Relaxed surfaces of LiCrO2 (R-3m)

Miller indices refer to the conventional cell with roughly a = 2.9 Å, c = 14.4 Å. A slab's termination, or an adsorbate's site, needn't be the most stable one. Unless it was free, the lattice is the bulk crystal's, which may come from another functional.

A (0001) slab (12 Cr, 12 Li and 24 O atoms), relaxed in r2SCAN with the first 20 atoms held:
48
Lattice="5.0238 0 0 -0.0002 5.7547 0 0 0 28.6689" pbc="T T F"
Li 1.676 0 11.936
Li 4.187 1.439 11.936
Li 1.676 2.878 11.936
Li 4.187 4.316 11.936
O 3.358 0.023 13.243
O 0.846 1.417 13.243
O 3.358 2.9 13.243
O 0.846 4.294 13.243
Cr 2.513 1.466 14.334
Cr 0.002 2.851 14.335
Cr 2.513 4.344 14.334
Cr 0.001 5.728 14.335
O 1.669 0.022 15.426
O 4.18 1.417 15.426
O 1.669 2.9 15.426
O 4.18 4.294 15.426
Li 3.351 0.001 16.733
Li 0.839 1.439 16.733
Li 3.351 2.878 16.733
Li 0.839 4.317 16.733
Li 0.006 2.806 7.529
Li 2.518 4.387 7.529
O 1.661 2.904 8.416
O 4.173 4.289 8.416
O 4.211 1.483 8.477
O 1.699 5.709 8.477
Cr 3.361 0.048 9.517
Cr 0.849 1.39 9.517
Cr 3.341 2.882 9.556
Cr 0.829 4.311 9.556
O 2.507 1.449 10.63
O 5.014 2.849 10.628
O 2.502 4.344 10.628
O 5.019 5.744 10.63
O 2.511 4.351 18.029
O 5.022 5.722 18.029
O 2.533 1.455 18.051
O 0.021 2.863 18.051
Cr 1.654 0.009 19.144
Cr 4.211 1.391 19.121
Cr 1.698 2.927 19.121
Cr 4.166 4.309 19.144
O 3.319 0 20.186
O 0.806 4.318 20.186
O 0.862 1.505 20.257
O 3.374 2.813 20.257
Li 2.517 1.344 21.14
Li 0.005 2.974 21.14

A (0001) slab (12 Cr, 12 Li and 24 O atoms), relaxed in r2SCAN:
48
Lattice="5.0238 0 0 -0.0002 5.7547 0 0 0 28.6689" pbc="T T F"
Li 0.049 0.008 7.539
Li 0.049 2.885 7.539
O 4.241 1.456 8.412
O 4.241 4.333 8.412
O 1.643 2.853 8.489
O 1.643 5.73 8.489
Cr 3.33 0.028 9.497
Cr 3.33 2.905 9.497
Cr 0.852 1.413 9.579
Cr 0.852 4.29 9.579
O 2.528 1.46 10.62
O 4.992 2.855 10.638
O 2.528 4.337 10.62
O 4.992 5.732 10.638
Li 4.182 1.434 11.921
Li 4.182 4.311 11.921
Li 1.679 2.873 11.952
Li 1.679 5.75 11.952
O 3.357 0.02 13.244
O 0.848 1.415 13.242
O 3.357 2.897 13.244
O 0.848 4.292 13.242
Cr 2.513 1.464 14.334
Cr 0.001 2.848 14.335
Cr 2.513 4.341 14.334
Cr 0.001 5.725 14.335
O 1.67 0.02 15.425
O 4.179 1.415 15.427
O 1.67 2.897 15.425
O 4.179 4.292 15.427
Li 0.844 1.434 16.748
Li 3.347 2.873 16.717
Li 0.844 4.312 16.748
Li 3.347 5.75 16.717
O 2.498 1.46 18.049
O 0.035 2.855 18.031
O 2.498 4.337 18.049
O 0.035 5.733 18.031
Cr 4.175 1.413 19.09
Cr 4.175 4.29 19.09
Cr 1.697 0.028 19.172
Cr 1.697 2.905 19.172
O 3.384 2.854 20.181
O 3.383 5.731 20.181
O 0.785 1.456 20.257
O 0.785 4.333 20.257
Li 4.978 0.008 21.13
Li 4.978 2.885 21.13

A (0001) slab (12 Cr, 12 Li and 24 O atoms), relaxed in r2SCAN with the first 16 atoms held:
48
Lattice="5.0238 0 0 -0.0002 5.7547 0 0 0 27.362" pbc="T T F"
Li 1.676 0 11.936
Li 4.187 1.439 11.936
Li 1.676 2.878 11.936
Li 4.187 4.316 11.936
O 3.358 0.023 13.243
O 0.846 1.417 13.243
O 3.358 2.9 13.243
O 0.846 4.294 13.243
Cr 2.513 1.466 14.334
Cr 0.002 2.851 14.335
Cr 2.513 4.344 14.334
Cr 0.001 5.728 14.335
O 1.669 0.022 15.426
O 4.18 1.417 15.426
O 1.669 2.9 15.426
O 4.18 4.294 15.426
Li 0.009 0.001 7.198
Li 2.522 1.433 7.195
Li 0.009 2.878 7.198
Li 2.522 4.31 7.195
O 4.189 1.455 8.311
O 1.676 2.86 8.312
O 4.189 4.332 8.311
O 1.676 5.738 8.312
Cr 3.344 0.028 9.472
Cr 0.833 1.41 9.472
Cr 3.344 2.905 9.472
Cr 0.833 4.288 9.472
O 2.496 1.464 10.533
O 5.008 2.853 10.532
O 2.496 4.341 10.533
O 5.008 5.73 10.532
Li 3.368 0.001 16.833
Li 0.851 1.432 16.831
Li 3.368 2.878 16.833
Li 0.85 4.309 16.831
O 0.012 0.007 18.036
O 2.534 1.427 18.035
O 0.011 2.885 18.036
O 2.533 4.304 18.035
Cr 4.211 1.443 19.201
Cr 1.697 2.864 19.184
Cr 4.211 4.32 19.202
Cr 1.697 5.741 19.184
O 0.834 1.468 20.073
O 3.356 2.84 20.083
O 0.833 4.346 20.073
O 3.356 5.718 20.083

A (10-14) slab (24 Cr, 24 Li and 48 O atoms), relaxed in r2SCAN:
96
Lattice="6.5065 0 0 -1.3973 10.3909 0 0 0 24.6827" pbc="T T F"
Li 6.455 0.04 7.232
O 5.749 2.003 7.15
Li 1.219 2.643 7.223
O 0.496 4.598 7.178
Li 2.504 5.235 7.232
O 1.797 7.198 7.15
Li 3.773 7.839 7.223
O 3.051 9.793 7.178
O 2.061 0.589 7.26
Cr 3.955 1.276 7.277
O 3.319 3.181 7.293
Cr 5.211 3.858 7.311
O 4.616 5.785 7.26
Cr 0.003 6.471 7.277
O -0.633 8.376 7.293
Cr 1.259 9.054 7.311
Cr 1.992 0.655 9.227
O 3.863 1.346 9.193
Li 5.896 1.929 9.247
O 5.112 3.934 9.223
Li 0.667 4.53 9.249
Cr 4.546 5.851 9.227
O -0.088 6.541 9.193
Li 1.944 7.124 9.247
O 1.16 9.13 9.223
Li 3.221 9.726 9.249
O 1.376 2.544 9.338
Cr 3.235 3.24 9.27
O 2.682 5.15 9.308
O 3.93 7.739 9.338
Cr -0.717 8.436 9.27
O -1.269 10.346 9.308
O 1.955 0.689 11.238
O 4.51 5.885 11.238
Li 3.964 1.288 11.33
Cr 1.333 2.581 11.334
O 3.204 3.277 11.27
Li 5.244 3.887 11.327
Cr 2.647 5.191 11.296
Li 0.012 6.483 11.33
Cr 3.888 7.776 11.334
O -0.748 8.473 11.27
Li 1.292 9.082 11.327
Cr -1.305 10.386 11.296
O 5.975 1.886 11.389
O 0.775 4.494 11.359
O 2.023 7.082 11.389
O 3.329 9.69 11.359
O 0.049 0.034 13.294
O 1.297 2.621 13.324
Cr 0.739 4.535 13.349
O 2.603 5.229 13.294
O 3.852 7.816 13.324
Cr 3.293 9.73 13.349
Li 2.059 0.632 13.353
O 4.068 1.231 13.444
Cr 5.932 1.925 13.386
Li 3.334 3.229 13.356
O 5.374 3.838 13.413
Li 4.614 5.828 13.353
O 0.116 6.426 13.444
Cr 1.98 7.12 13.386
Li -0.618 8.424 13.356
O 1.422 9.034 13.413
O 0.696 4.572 15.345
O 3.251 9.767 15.345
O 5.896 1.965 15.375
Li 1.405 2.585 15.434
Cr 5.343 3.875 15.413
Li 2.682 5.187 15.435
O 1.944 7.161 15.375
Li 3.96 7.781 15.434
Cr 1.392 9.071 15.413
Li -1.269 10.382 15.435
O 2.16 0.574 15.49
Cr 4.032 1.265 15.456
O 3.466 3.181 15.46
O 4.715 5.77 15.49
Cr 0.08 6.46 15.456
O -0.486 8.376 15.46
Cr 2.069 0.644 17.405
O 3.963 1.331 17.423
Cr 3.367 3.257 17.371
O 5.259 3.935 17.39
Cr 4.624 5.84 17.405
O 0.011 6.526 17.423
Cr -0.585 8.452 17.371
O 1.307 9.13 17.39
Li 6.075 1.88 17.451
O 1.576 2.518 17.505
Li 0.853 4.472 17.459
O 2.829 5.113 17.532
Li 2.123 7.076 17.451
O 4.13 7.713 17.505
Li 3.408 9.668 17.459
O -1.123 10.308 17.532

A (10-17) slab (16 Cr, 16 Li and 32 O atoms), relaxed in r2SCAN:
64
Lattice="5.7547 0 0 -1.4381 7.5726 0 0 0 27.0078" pbc="T T F"
Li 2.869 6.003 7.299
O 4.26 7.212 7.647
O 1.459 7.202 7.654
Cr 1.422 0.918 8.028
Cr 4.294 0.974 8.078
O -0.002 2.225 8.284
O 2.842 2.237 8.268
Li 1.384 3.545 8.785
Li 4.335 3.57 8.792
O 2.906 5.158 9.146
O 0.029 5.131 9.24
Cr 1.453 6.485 9.499
Cr 4.367 6.488 9.487
O 1.467 0.272 9.834
O 4.341 0.264 9.855
Li 0.004 1.746 10.347
Li 2.866 1.758 10.342
O 1.42 3.209 10.819
O 4.293 3.21 10.813
Cr -0.026 4.558 11.119
Cr 2.852 4.561 11.094
O 1.423 5.9 11.417
O 4.293 5.9 11.404
Li 0.001 7.354 11.93
Li 2.877 7.361 11.903
O 0.022 1.269 12.398
O 2.9 1.267 12.399
Cr 1.467 2.614 12.714
Cr 4.342 2.616 12.71
O 0.022 3.956 13.032
O 2.899 3.967 13.001
Li 1.444 5.427 13.501
Li 4.312 5.425 13.507
O -0.021 6.896 13.975
O 2.857 6.885 14.006
Cr -0.028 0.665 14.294
Cr 2.852 0.664 14.297
O 1.418 2.011 14.61
O 4.294 2.012 14.609
Li 0 3.498 15.077
Li 2.879 3.491 15.104
O 1.463 4.952 15.603
O 4.333 4.953 15.591
Cr 0.027 6.294 15.889
Cr 2.904 6.292 15.914
O 0.019 0.071 16.189
O 2.9 0.07 16.194
Li 1.435 1.534 16.661
Li 4.328 1.522 16.666
O -0.028 3.007 17.173
O 2.853 3.015 17.152
Cr 1.389 4.364 17.521
Cr 4.303 4.367 17.509
O -0.028 5.722 17.768
O 2.85 5.694 17.861
Li -1.383 7.307 18.223
Li 1.421 7.282 18.215
O 4.352 1.043 18.74
O 1.442 1.054 18.724
Cr 2.9 2.306 18.93
Cr 0.018 2.362 18.98
O 1.496 3.641 19.361
O 4.297 3.65 19.354
Li 2.887 4.849 19.709
